Relaxed surfaces of Co9Ge4B2 (I-42m)

Miller indices refer to the conventional cell with roughly a = 8.7 Å, c = 4.3 Å. A slab's termination, or an adsorbate's site, needn't be the most stable one. Unless it was free, the lattice is the bulk crystal's, which may come from another functional.

A (110) slab (8 B, 36 Co and 16 Ge atoms, net moment 37.8 μB), relaxed in r2SCAN:
60
Lattice="4.2686 0 0 0 12.2556 0 0 0 26.2756" pbc="T T F"
Ge 3.166 2.17 6.969
Ge 3.166 10.085 6.969
Co 3.85 0 7.345
Co 1.045 2.418 8.346
Co 1.045 9.838 8.346
Ge 3.218 6.128 8.53
Co 3.204 3.797 8.555
Co 3.204 8.459 8.555
Ge 1.405 0 8.715
Co 3.251 1.402 9.348
Co 1.077 4.799 9.25
Co 1.077 7.457 9.25
Co 3.251 10.854 9.348
B 0.04 3.063 10.106
B 2.113 3.075 10.091
B 0.04 9.193 10.106
B 2.113 9.181 10.091
Co 1.111 1.362 10.782
Co 3.23 4.8 10.823
Co 3.23 7.455 10.823
Co 1.111 10.894 10.782
Ge 1.221 6.128 11.24
Ge 3.416 0 11.256
Co 3.179 2.329 11.762
Co 1.038 3.827 11.764
Co 1.038 8.429 11.764
Co 3.179 9.927 11.762
Co 2.14 0 13.128
Ge 0.865 1.866 13.124
Co 0.006 6.128 13.148
Ge 0.865 10.389 13.124
Ge 2.999 4.261 13.151
Ge 2.999 7.994 13.151
Co 3.173 2.301 14.512
Co 1.044 3.799 14.514
Co 1.044 8.457 14.514
Co 3.173 9.954 14.512
Ge 3.355 0 15.036
Ge 1.282 6.128 15.019
Co 1.096 1.328 15.453
Co 3.245 4.766 15.494
Co 3.245 7.49 15.494
Co 1.096 10.928 15.453
B 2.174 3.065 16.169
B 4.247 3.053 16.184
B 2.174 9.191 16.169
B 4.247 9.203 16.184
Co 1.117 4.726 16.928
Co 1.117 7.53 16.928
Co 3.211 1.329 17.025
Co 3.211 10.926 17.025
Ge 3.54 6.128 17.56
Ge 1.084 0 17.745
Co 1.07 2.331 17.721
Co 1.07 9.924 17.721
Co 3.18 3.71 17.93
Co 3.18 8.546 17.93
Co 1.716 6.128 18.931
Ge 1.032 3.958 19.306
Ge 1.032 8.298 19.306

A (001) slab (10 B, 45 Co and 20 Ge atoms, net moment 48.2 μB), relaxed in r2SCAN with the first 30 atoms held:
75
Lattice="8.666 0 0 0 8.666 0 0 0 23.8321" pbc="T T F"
B 4.333 0 10.419
B 0 4.333 10.419
Co 4.333 4.333 10.419
Ge 1.334 1.334 11.279
Ge 7.332 7.332 11.279
Co 6.061 0.655 11.519
Co 3.678 1.728 11.453
Co 8.011 2.605 11.519
Co 1.728 3.678 11.453
Co 6.938 4.988 11.453
Co 0.655 6.061 11.519
Co 4.988 6.938 11.453
Co 2.605 8.011 11.519
Ge 5.667 2.999 11.694
Ge 2.999 5.667 11.694
Co 0 0 12.553
B 4.333 0 12.553
B 0 4.333 12.553
Ge 2.999 2.999 13.413
Ge 5.667 5.667 13.413
Co 2.605 0.655 13.587
Co 0.655 2.605 13.587
Co 8.011 6.061 13.587
Co 6.061 8.011 13.587
Co 4.988 1.728 13.654
Co 6.938 3.678 13.654
Co 1.728 4.988 13.654
Co 3.678 6.938 13.654
Ge 7.332 1.334 13.828
Ge 1.334 7.332 13.828
Ge 1.451 1.451 6.994
Ge 5.663 3.003 7
Ge 3.003 5.663 7
Ge 7.215 7.215 6.994
Co 3.825 1.476 7.164
Co 1.476 3.825 7.164
Co 7.19 4.841 7.164
Co 4.841 7.19 7.164
Co 6.193 0.694 7.428
Co 7.972 2.473 7.428
Co 0.694 6.193 7.428
Co 2.473 7.972 7.428
Co 0 0 8.069
B 4.333 0 8.447
B 0 4.333 8.447
Ge 3.097 3.097 8.906
Ge 5.569 5.569 8.906
Co 2.62 0.743 9.337
Co 0.743 2.62 9.337
Co 7.923 6.046 9.337
Co 6.046 7.923 9.337
Co 5.047 1.773 9.385
Co 6.893 3.619 9.385
Co 1.773 5.047 9.385
Co 3.619 6.893 9.385
Ge 7.417 1.249 9.582
Ge 1.249 7.417 9.582
B 4.333 0 14.6
B 0 4.333 14.6
Co 4.333 4.333 14.821
Co 0 0 15.212
Co 3.705 1.739 15.707
Co 1.739 3.705 15.707
Co 6.927 4.961 15.707
Co 4.961 6.927 15.707
Co 6.053 0.59 15.806
Co 8.076 2.613 15.806
Co 0.59 6.053 15.806
Co 2.613 8.076 15.806
Ge 5.756 2.91 15.906
Ge 2.91 5.756 15.906
Ge 1.454 1.454 16.134
Ge 7.212 7.212 16.134
B 4.333 0 16.411
B 0 4.333 16.411

A (211) slab (8 B, 36 Co and 16 Ge atoms, net moment 38.8 μB), relaxed in r2SCAN with the first 24 atoms held:
60
Lattice="6.4888 0 0 -2.106 8.6088 0 0 0 25.7742" pbc="T T F"
B 4.297 0.057 10.713
Ge 4.425 4.496 10.849
Co 3.27 6.912 11.334
Ge 0.283 2.449 11.46
Co 2.539 3.183 11.481
Ge 1.498 5.368 11.732
Ge -1.121 7.966 11.68
B 3.595 1.473 12.147
Co -0.702 5.777 12.147
Co 5.527 0.636 12.38
Co 1.135 7.977 12.414
Co 4.825 3.132 12.749
Co 1.642 1.273 13.026
Co 3.27 4.949 13.271
Co 0.94 3.769 13.394
B 2.893 2.889 13.582
Ge 3.021 7.327 13.718
Co 3.972 1.135 14.204
Ge -1.121 5.281 14.329
Co 1.135 6.014 14.351
Ge -0.419 2.188 14.549
Ge 0.094 8.199 14.601
Co 0 0 15.017
B 2.191 4.304 15.017
Co -1.081 6.228 7.196
Co 1.678 6.797 7.719
Co 3.858 7.962 7.651
Ge 5.656 1.819 7.941
B 3.577 5.984 8.043
Ge -0.324 8.269 8.282
Co 4.736 4.119 8.447
Co 3.951 0.398 8.72
Ge 0.356 5.118 8.677
Ge 2.861 2.684 8.849
Co 0.645 2.914 9.289
B 2.877 7.271 9.34
Co 2.56 5.094 9.473
Co 4.87 6.472 9.599
Co 6.291 0.371 9.872
Co 0.914 7.06 10.14
Co 4.667 2.122 10.413
Co 2.306 0.945 10.485
Co 4.088 3.483 15.22
Co 1.873 2.212 15.317
Co 3.438 5.947 15.675
Co 0.287 4.111 15.863
Co -0.552 6.606 16.19
Co 1.843 7.832 16.2
B 1.438 5.741 16.425
Ge 3.829 1.524 16.671
Co 1.793 0.267 17.126
Co 2.619 4.013 17.143
Ge 3.969 7.934 17.209
Co 5.08 3.347 17.393
Ge 0.76 2.389 17.549
B 0.743 7.012 17.676
Co 0.316 4.977 18.119
Co 2.559 6.228 18.069
Co -0.994 6.915 18.613
Ge 4.334 4.931 18.828

A (321) slab (10 B, 45 Co and 20 Ge atoms, net moment 47.3 μB), relaxed in r2SCAN with the first 26 atoms held:
75
Lattice="6.4888 0 0 2.9788 11.7945 0 0 0 23.6046" pbc="T T F"
Co 6.025 9.101 10.022
Co 2.539 2.227 10.154
Co 5.787 4.906 10.169
B 7.276 10.803 10.169
Ge 6.772 1.51 10.312
B 3.595 0.731 11.216
Co 8.355 9.253 11.199
Ge 3.021 6.791 11.316
Ge 3.963 10.359 11.277
Co 4.825 2.486 11.396
Co 3.27 4.376 11.461
Co 8.506 11.77 11.645
Co 0.94 3.261 11.867
Ge 6.583 7.851 11.96
Co 6.22 10.549 11.987
Co 1.642 0.751 12.116
Co 7.624 5.672 12.248
B 2.893 2.453 12.263
Co 4.383 8.35 12.263
Ge 5.367 4.955 12.406
Co 3.972 0.903 13.293
B 2.191 4.175 13.311
Ge 6.07 2.009 13.372
Ge 8.106 10.236 13.41
Co 3.421 5.931 13.49
Co 8.355 7.82 13.555
Ge 8.777 11.74 7.068
Co 4.871 2.255 7.174
Ge 6.719 3.638 7.18
B 2.838 5.754 7.269
Co 4.074 7.402 7.254
Co 4.765 5.005 7.445
Co 2.482 9.303 7.414
Ge 2.858 1.185 7.711
Co 2.53 3.724 7.735
Co 6.771 8.177 7.656
Co 7.44 5.724 7.918
Ge 4.784 9.744 7.874
B 2.199 7.335 7.997
Co 0.659 1.501 8.068
Co 6.961 10.601 8.143
Ge 5.414 6.9 9.115
Ge 4.385 3.386 9.217
Co 3.306 5.789 9.206
B 7.966 9.094 9.179
Co 2.833 10.871 9.271
Co 4.664 0.912 9.381
Co 3.463 8.362 9.547
Co 5.28 11.595 9.681
Ge 1.482 4.392 9.844
Co 7.649 7.108 9.897
Co 4.094 3.411 13.718
Co 6.025 6.646 14.047
Ge 5.147 11.274 14.019
Co 1.88 2.214 14.094
Co 6.77 4.184 14.163
Co 6.182 9.083 14.193
B 1.521 5.824 14.321
Co 6.444 0.04 14.436
Ge 3.933 8.309 14.541
Co 2.59 4.395 15.403
B 7.215 7.789 15.6
Co 8.468 9.377 15.562
Ge 3.827 1.859 15.65
Co 6.976 11.257 15.671
Co 5.067 3.853 15.837
Co 2.492 6.878 15.787
Co 4.644 10.125 15.99
Co 6.791 5.656 16.064
Co 1.695 0.787 16.174
Ge 7.207 2.963 16.214
Co 5.367 7.736 16.228
B 6.532 9.345 16.19
Ge 4.269 5.748 16.743
Ge 9.177 11.305 16.728

A (100) slab (6 B, 27 Co and 12 Ge atoms, net moment 25.9 μB), relaxed in r2SCAN:
45
Lattice="4.2686 0 0 0 8.666 0 0 0 26.1422" pbc="T T F"
Co 3.198 0.581 7.146
Co 1.071 8.085 7.146
Ge 3.245 2.92 7.282
Ge 1.024 5.746 7.282
Co 1.069 1.711 8.017
Co 3.199 6.955 8.017
Co 2.134 4.333 8.686
B 0 0 8.788
B 2.134 0 8.813
Co 3.125 1.771 9.439
Co 1.143 6.895 9.439
Ge 0.837 3.032 10.011
Ge 3.431 5.634 10.011
Co 1.026 0.669 10.472
Co 3.243 7.997 10.472
Co 3.168 3.674 11.35
Co 1.1 4.992 11.35
Ge 2.987 1.329 11.769
Ge 1.282 7.337 11.769
Co 1.032 2.616 12.389
Co 3.236 6.05 12.389
Co 0 0 13.071
B 0 4.333 13.071
B 2.134 4.333 13.071
Co 3.236 2.616 13.753
Co 1.032 6.05 13.753
Ge 1.282 1.329 14.373
Ge 2.987 7.337 14.373
Co 1.1 3.674 14.792
Co 3.168 4.992 14.792
Co 3.243 0.669 15.67
Co 1.026 7.997 15.67
Ge 3.431 3.032 16.131
Ge 0.837 5.634 16.131
Co 1.143 1.771 16.703
Co 3.125 6.895 16.703
B 2.134 0 17.329
B 0 0 17.354
Co 2.134 4.333 17.456
Co 3.199 1.711 18.125
Co 1.069 6.955 18.125
Ge 1.024 2.92 18.86
Ge 3.245 5.746 18.86
Co 1.071 0.581 18.996
Co 3.198 8.085 18.996

A (321) slab (10 B, 45 Co and 20 Ge atoms, net moment 48.8 μB), relaxed in r2SCAN with the first 26 atoms held:
75
Lattice="6.4888 0 0 2.9788 11.7945 0 0 0 24.5067" pbc="T T F"
Co 4.825 2.486 10.346
Co 3.27 4.376 10.411
Co 8.506 11.77 10.595
Co 0.94 3.261 10.817
Ge 6.583 7.851 10.91
Co 6.22 10.549 10.937
Co 1.642 0.751 11.067
B 2.893 2.453 11.214
Co 7.624 5.672 11.199
Co 4.383 8.35 11.214
Ge 5.367 4.955 11.356
Co 3.972 0.903 12.243
Ge 6.07 2.009 12.322
B 2.191 4.175 12.261
Co 3.421 5.931 12.44
Ge 8.106 10.236 12.36
Co 8.355 7.82 12.505
Co 4.123 3.42 12.69
Co 6.025 6.706 12.912
Co 1.837 2.199 13.031
Ge 5.179 11.296 13.005
Co 6.727 4.195 13.161
Co 0 0 13.308
B 1.489 5.897 13.308
Co 6.22 9.116 13.293
Ge 3.963 8.399 13.451
Ge 4.644 10.039 7.022
Co 6.941 10.641 7.194
Ge 4.384 3.349 8.121
Co 3.433 5.661 8.196
B 7.898 9.196 8.244
Co 9.191 10.803 8.229
Ge 5.309 6.985 8.282
Co 4.535 0.927 8.395
Co 3.385 8.424 8.422
Co 5.32 11.637 8.715
Ge 1.441 4.551 8.767
Co 7.661 7.119 8.764
Ge 6.832 1.365 8.933
Co 5.977 9.096 8.938
Co 5.738 4.884 9.131
Co 2.527 2.252 9.175
B 7.275 10.802 9.186
B 3.575 0.742 10.206
Co 8.376 9.215 10.195
Ge 3.967 10.363 10.225
Ge 2.998 6.82 10.255
Co 2.525 4.346 14.327
Ge 3.781 1.867 14.439
Ge 4.726 5.374 14.417
B 7.33 7.625 14.366
Co 6.933 11.242 14.549
Co 8.566 9.373 14.575
Co 2.734 6.829 14.774
Ge 7.122 3.046 15.118
Co 4.618 10.092 15.12
Co 1.832 0.727 15.243
Co 7.01 5.661 15.203
Co 5.381 7.6 15.208
B 6.65 9.218 15.331
Ge 9.032 11.694 15.551
Co 4.851 3.438 15.707
Co 7.715 7.828 16.43
Co 2.552 2.787 16.47
Co 4.141 1.013 16.62
Ge 2.889 5.081 16.625
Co 7.542 10.331 16.805
B 5.782 11.245 16.839
Co 3.725 7.19 16.921
Co 6.688 1.81 17.017
Co 5.412 9.154 17.069
B 2.189 1.03 17.266
Ge 5.948 6.628 17.349
Co 3.912 11.288 17.327
Ge 2.952 9.199 17.539

A (301) slab (10 B, 45 Co and 20 Ge atoms, net moment 46.6 μB), relaxed in r2SCAN with the first 30 atoms held:
75
Lattice="8.666 0 0 4.333 7.7312 0 0 0 25.6743" pbc="T T F"
Co 6.061 7.169 10.636
Co 4.333 0.661 10.673
B 8.666 0.661 10.673
Co 1.728 1.884 10.71
Co 9.321 4.253 11.017
Ge 10 6.589 11.063
Ge 2.999 3.888 11.246
Co 3.678 6.512 11.487
Co 6.938 1.15 11.795
B 8.666 2.428 11.869
Co 6.938 3.707 11.943
Co 8.011 6.076 12.251
Ge 2.999 0.969 12.492
Co 0.655 0.604 12.721
Ge 5.667 5.999 12.675
Co 1.728 2.973 13.028
Co 4.333 4.196 13.065
B 8.666 4.196 13.065
Co 10.394 5.419 13.102
Co 4.988 0.057 13.41
Ge 5.667 2.393 13.455
Ge 11.665 7.423 13.638
Co 8.011 2.316 13.88
Co 6.938 4.685 14.187
B 8.666 5.964 14.261
Co 6.938 7.242 14.335
Co 3.678 1.88 14.643
Ge 2.999 4.504 14.884
Ge 1.334 1.803 15.068
Co 9.321 4.139 15.113
Co 2.766 1.9 7.127
B 4.317 3.183 7.349
Co 2.652 4.454 7.278
Ge 7.529 1.675 7.537
Co 12.393 6.67 7.589
Ge 9.931 6.583 7.702
Co 5.164 1.35 8.065
Co 6.101 3.604 8.215
B 4.413 4.786 8.206
Co 8.506 4.77 8.177
Co 6.042 6.034 8.334
Co 0.719 0.669 8.615
Ge 9.925 3.025 8.58
Ge 3.123 0.198 8.737
Co 3.634 2.934 9.216
Co 11.278 5.338 9.44
Co 6.916 0.176 9.466
B 4.357 6.66 9.545
Co 8.007 2.501 9.859
Ge 7.355 5.16 10.099
Ge 5.668 2.473 10.326
Co 5.01 4.8 10.316
Co 10.397 6.504 15.426
B 8.66 7.717 15.436
Co 6.094 1.195 15.514
Co 8.585 0.058 15.586
Co 4.993 3.565 15.732
Ge 5.644 5.929 15.791
Ge 7.342 3.17 16.047
Co 8.008 5.85 16.223
Co 2.589 0.501 16.599
B 4.325 1.756 16.603
Co 2.543 3.144 16.839
Co 3.729 5.372 17.032
Co 9.226 7.65 17.427
Ge 10.094 5.306 17.495
Ge 11.523 7.722 17.519
B 4.33 3.47 17.703
Co 5.92 2.258 17.801
Co 6.032 4.69 17.783
Co 8.387 3.865 17.929
Co 5.138 7.2 17.953
Ge 9.622 1.827 18.059
Co 3.523 1.593 18.489
Ge 7.426 6.548 18.517

A (310) slab (8 B, 36 Co and 16 Ge atoms, net moment 37.1 μB), relaxed in r2SCAN with the first 24 atoms held:
60
Lattice="4.2686 0 0 2.1343 13.7021 0 0 0 26.3015" pbc="T T F"
Co 5.303 9.666 11.07
Ge 5.128 12.015 11.437
Ge 1.275 7.378 11.647
Co 3.235 5.957 11.889
Co 3.235 2.264 12.039
B 2.134 4.111 11.964
B 4.269 4.111 11.964
Ge 1.275 0.843 12.281
Ge 2.994 9.908 12.491
Co 3.168 12.257 12.858
Co 1.034 5.543 13.132
Co 4.269 8.221 13.334
Co 5.369 13.5 13.272
Co 1.1 2.943 13.396
Co 5.303 10.9 13.537
Co 3.168 4.186 13.811
Ge 2.994 6.534 14.178
Ge 3.409 1.897 14.388
Co 1.1 0.476 14.63
B 2.134 12.332 14.704
B 4.269 12.332 14.704
Co 3.235 10.485 14.779
Ge 5.543 9.065 15.021
Ge 0.859 4.427 15.231
Ge 5.309 7.473 6.819
Co 5.353 9.644 7.532
Co 3.222 10.7 7.907
Co 3.179 8.246 7.988
Co 1.767 5.705 8.104
Ge 0.872 3.68 8.658
Ge 3.253 12.864 8.769
Co 5.352 11.49 9.109
Co 5.389 7.767 9.316
B 2.148 9.608 9.287
B 4.269 9.604 9.261
Ge 3.526 6.275 9.424
Ge 2.893 1.575 9.746
Co 3.144 3.978 10.085
Co 3.138 11.073 10.441
Co 1.092 5.235 10.583
Co 3.24 8.399 10.634
Co 2.143 13.701 10.591
Co 1.02 2.684 10.794
Co 5.294 6.779 15.576
Co 3.182 0.017 15.942
Co 3.239 8.073 15.987
Co 2.114 2.721 16.07
Co 3.136 5.391 16.221
Co 5.337 11.165 16.204
Co 3.18 12.404 16.423
Ge 1.004 0.961 17.003
B 2.122 6.86 17.348
B 4.304 6.839 17.369
Co 5.359 8.807 17.375
Ge 3.23 10.257 17.393
Co 1.092 4.96 17.555
Ge 3.295 3.562 17.827
Co 3.229 8.137 18.492
Co 3.242 5.75 18.741
Co 1.116 6.956 19.105
